Relaxed surfaces of Sr3MoO6 (P1)

Miller indices refer to the conventional cell with roughly a = 10.1 Å, b = 10.1 Å, c = 10.1 Å, alpha = 80.6°, beta = 71.4°, gamma = 60.5°. A slab's termination, or an adsorbate's site, needn't be the most stable one. Unless it was free, the lattice is the bulk crystal's, which may come from another functional.

A (11-1) slab (12 Mo, 72 O and 36 Sr atoms), relaxed in r2SCAN with the first 38 atoms held:
120
Lattice="10.1784 0 0 3.55 15.0303 0 0 0 26.4329" pbc="T T F"
O 3.957 0.78 6.341
O 1.925 7.173 6.429
O 8.72 13.073 6.402
O 5.818 13.412 6.707
O 9.166 5.375 6.921
O 11.905 11.435 6.945
Mo 7.4 14.123 6.906
O 9.704 8.032 7.068
Sr 2.313 2.743 7.181
Mo 10.612 6.451 7.18
O 4.764 8.226 7.207
Sr 9.565 10.471 7.227
O 7.911 0.746 7.37
O 1.601 4.845 7.424
Sr 2.52 9.337 7.687
O 10.284 2.126 7.89
Sr 11.026 13.377 7.888
Sr 3.858 12.428 8.093
Sr 3.633 6.078 8.178
O 7.256 9.418 8.195
Sr 5.79 1.603 8.35
Sr 7.141 4.888 8.358
O 4.609 3.733 8.705
Mo 5.62 8.724 8.697
O 7.629 14.374 8.67
Mo 8.998 1.242 8.773
O 4.821 10.437 8.804
O 13.456 14.622 8.949
O 7.756 2.781 9.049
O 10.709 6.549 9.003
O 6.091 6.883 9.041
O 9.485 12.013 9.244
O 10.678 9.495 9.313
Sr 8.694 7.756 9.543
O 2.239 2.715 9.606
Sr 10.388 4.192 9.586
O 3.718 8.172 9.672
O 12.233 11.741 9.747
O 7.421 0.18 9.853
Sr 7.081 11.375 9.975
Sr 2.008 0.325 10.215
Mo 3.782 3.436 10.528
O 3.133 5.219 10.481
O 4.671 1.685 10.552
O 9.605 1.715 10.584
O 8.307 5.446 10.571
O 6.161 8.988 10.647
Mo 10.642 10.927 10.56
O 5.002 12.771 10.636
Sr 9.116 14.093 10.696
Sr 11.849 7.549 10.85
Sr 4.004 10.345 11.213
O 8.977 10.332 11.162
Sr 12.626 13.923 11.279
Sr 5.132 6.712 11.365
Sr 7.182 2.192 11.505
O 5.299 4.099 11.474
O 11.703 9.922 11.776
O 10.574 12.398 11.838
O 9.449 7.518 11.9
O 7.052 14.082 11.892
O 10.593 5.083 12.014
O 2.82 2.964 12.097
Mo 8.844 5.69 12.386
O 6.503 11.475 12.433
O 4.556 14.773 12.428
Mo 5.497 13.089 12.564
Sr 7.503 9.17 12.659
O 6.288 0.006 12.782
Sr 10.628 2.34 12.803
O 7.122 6.527 12.882
O 2.964 7.352 12.876
O 8.32 3.955 12.95
O 3.849 12.242 13.12
Sr 3.987 1.197 13.341
Sr 2.45 4.968 13.53
O 5.185 8.955 13.719
Sr 8.594 12.734 13.734
O 8.687 0.944 13.815
Sr 5.943 4.4 13.811
Sr 11.827 11.414 13.818
Sr 10.714 8.119 13.879
O 6.33 2.146 14.226
O 9.283 6.146 14.255
O 6.13 13.336 14.281
O 9.408 10.31 14.376
Mo 7.026 0.301 14.489
O 4.701 6.307 14.459
Mo 3.855 8.004 14.477
O 2.553 9.319 14.567
O 1.974 1.358 14.723
O 11.054 13.536 14.711
O 10.952 3.736 14.908
O 3.714 3.51 15.196
Sr 3.819 14.687 15.191
O 8.745 14.969 15.192
Sr 8.574 3.009 15.422
Sr 7.177 6.994 15.413
O 2.144 6.792 15.473
Sr 4.736 11.212 15.653
O 9.624 8.369 16.145
O 8.525 12.035 16.148
Mo 1.898 2.577 16.213
O 6.763 4.677 16.173
Mo 8.864 10.16 16.175
O 7.468 0.822 16.254
Sr 10.512 5.677 16.297
O 4.263 8.187 16.29
O 7.18 9.586 16.269
O 12.501 11.366 16.261
Sr 5.367 2.252 16.465
Sr 3.956 5.494 16.607
Sr 6.896 14.12 16.599
O 4.819 13.241 16.712
O 10.522 1.873 16.758
Sr 12.061 9.174 16.898
Sr 10.899 12.789 16.999
O 3.138 1.579 17.163
O 2.003 4.149 17.246
O 9.964 10.483 17.601
